Relaxed structures: AlAs0.75Sb0.25/Al0.9375Ga0.0625As0.5Sb0.5 on GaAs0.5Sb0.5(001)

Each layer is strained to the substrate's lattice, and an alloy is one quasirandom cell.

Bulk AlAs0.75Sb0.25, strained in its (001) plane (16 Al, 12 As and 4 Sb atoms), relaxed in r2SCAN+rVV10:
32
Lattice="8.3156 0 0 0 8.3156 0 0 0 11.3939" pbc="T T T"
Al 0.112 4.144 0.633
Al 0.026 0.016 0.712
Al 4.133 0 0.735
Al 4.04 4.159 0.658
As 2.063 0.016 2.107
As 6.255 0.023 2.1
As 2.06 4.139 2.114
Sb 6.25 4.146 2.109
Al 1.992 6.241 3.427
Al 2.069 2.069 3.507
Al 6.242 1.984 3.63
Al 6.349 6.344 3.555
As 4.105 2.059 4.943
As 0.05 2.062 4.953
Sb 4.121 6.249 4.958
As 0.065 6.254 4.96
Al 0.104 4.151 6.33
Al 0.122 0.006 6.351
Al 4.034 0.101 6.433
Al 4.049 4.05 6.41
As 2.056 0.017 7.871
Sb 6.253 0.015 7.853
As 2.057 4.14 7.865
Sb 6.252 4.141 7.853
Al 2.077 6.252 9.24
Al 2.061 2.064 9.262
Al 6.233 6.236 9.429
Al 6.248 2.079 9.456
As 0.055 2.061 10.712
As 4.101 2.062 10.715
As 0.052 6.255 10.709
As 4.101 6.254 10.712

Bulk Al0.9375Ga0.0625As0.5Sb0.5, strained in its (001) plane (15 Al, 8 As, 1 Ga and 8 Sb atoms), relaxed in r2SCAN+rVV10:
32
Lattice="8.3156 0 0 0 8.3156 0 0 0 11.8672" pbc="T T T"
Al 8.208 4.155 0.646
Al 8.299 0.011 0.743
Al 4.281 4.039 0.744
Al 4.165 0.104 0.841
As 2.042 0.051 2.148
As 6.266 0.029 2.166
Sb 2.054 4.128 2.172
As 6.279 4.121 2.171
Ga 6.245 6.238 3.504
Al 6.34 2.068 3.59
Al 2.077 6.37 3.577
Al 1.961 1.963 3.7
Sb 4.187 2.04 5.133
As 8.271 2.028 5.123
Sb 4.192 6.282 5.13
Sb 8.286 6.267 5.136
Al 8.308 4.028 6.551
Al 8.201 0.113 6.674
Al 4.157 4.159 6.674
Al 4.289 0.007 6.795
Sb 2.048 0.032 8.208
As 6.287 0.045 8.227
Sb 2.034 4.119 8.216
Sb 6.275 4.13 8.216
Al 6.353 6.355 9.65
Al 6.247 1.977 9.76
Al 1.947 6.238 9.764
Al 2.077 2.069 9.87
As 4.199 2.037 11.183
As 8.28 2.049 11.189
Sb 4.187 6.262 11.176
As 8.268 6.273 11.198

A superlattice of the two layers (46 Al, 30 As, 2 Ga and 18 Sb atoms), relaxed in r2SCAN:
96
Lattice="8.3156 0 0 0 8.3156 0 0 0 34.8972" pbc="T T T"
Al 0.088 4.03 0.565
Al 8.288 0.11 0.697
Al 4.049 4.154 0.691
Al 4.193 0.012 0.822
As 2.04 0.035 2.086
As 2.024 4.117 2.088
Sb 6.271 4.13 2.123
As 6.284 0.049 2.185
Al 1.963 6.24 3.401
Al 2.064 2.069 3.522
Al 6.378 6.332 3.573
Al 6.246 2.005 3.69
Sb 4.11 6.244 4.929
As 0.06 2.068 4.99
As 4.094 2.063 4.969
As 0.077 6.251 4.986
Al 0.123 0.005 6.374
Al 4.029 0.088 6.435
Al 4.042 4.061 6.419
Al 0.109 4.154 6.359
As 2.06 0.013 7.885
Sb 6.247 0.011 7.871
As 2.061 4.145 7.882
Sb 6.247 4.145 7.87
Al 2.063 2.066 9.27
Al 2.077 6.25 9.255
Al 6.246 2.08 9.475
Al 6.231 6.234 9.455
As 0.064 2.065 10.728
As 4.09 2.066 10.73
As 0.061 6.25 10.725
As 4.089 6.25 10.729
Al 0.044 0.013 12.116
Al 4.111 0 12.133
Al 0.12 4.146 12.058
Al 4.025 4.159 12.077
As 6.248 0.02 13.445
Sb 6.241 4.15 13.506
As 2.065 0.011 13.55
As 2.06 4.142 13.566
Al 1.991 6.243 14.902
Al 6.327 6.372 14.918
Al 6.24 1.956 14.977
Al 2.071 2.066 14.963
As 4.164 2.03 16.348
As 8.308 2.043 16.346
Sb 4.161 6.265 16.408
As 8.313 6.278 16.361
Al 8.231 4.152 17.674
Al 0.008 0.012 17.78
Al 4.264 4.021 17.794
Al 4.146 0.118 17.901
As 6.274 0.035 19.192
As 2.037 0.059 19.219
Sb 2.051 4.124 19.235
As 6.287 4.114 19.192
Ga 6.247 6.236 20.532
Al 6.345 2.069 20.627
Al 2.075 6.372 20.63
Al 1.957 1.966 20.765
Sb 4.194 2.042 22.179
As 8.263 2.027 22.178
Sb 4.198 6.283 22.171
Sb 8.281 6.264 22.181
Al 8.306 4.027 23.601
Al 8.203 0.108 23.722
Al 4.158 4.162 23.718
Al 4.297 0.007 23.84
Sb 2.054 0.03 25.255
As 6.29 0.046 25.275
Sb 2.034 4.12 25.264
Sb 6.274 4.133 25.262
Al 6.353 6.355 26.697
Al 6.248 1.981 26.803
Al 1.947 6.239 26.816
Al 2.08 2.068 26.92
As 4.207 2.037 28.231
As 8.277 2.05 28.236
Sb 4.193 6.259 28.225
As 8.263 6.273 28.247
Al 8.205 4.155 29.565
Al 8.292 0.012 29.658
Al 4.292 4.038 29.662
Al 4.178 0.103 29.754
As 2.045 0.054 31.038
As 6.269 0.029 31.104
Sb 2.059 4.129 31.073
As 6.282 4.12 31.108
Al 6.348 2.068 32.537
Ga 6.243 6.237 32.454
Al 2.078 6.378 32.461
Al 1.968 1.96 32.588
Sb 4.167 2.039 34.048
As 8.308 2.027 34.043
Sb 0.001 6.269 34.05
Sb 4.16 6.283 34.053
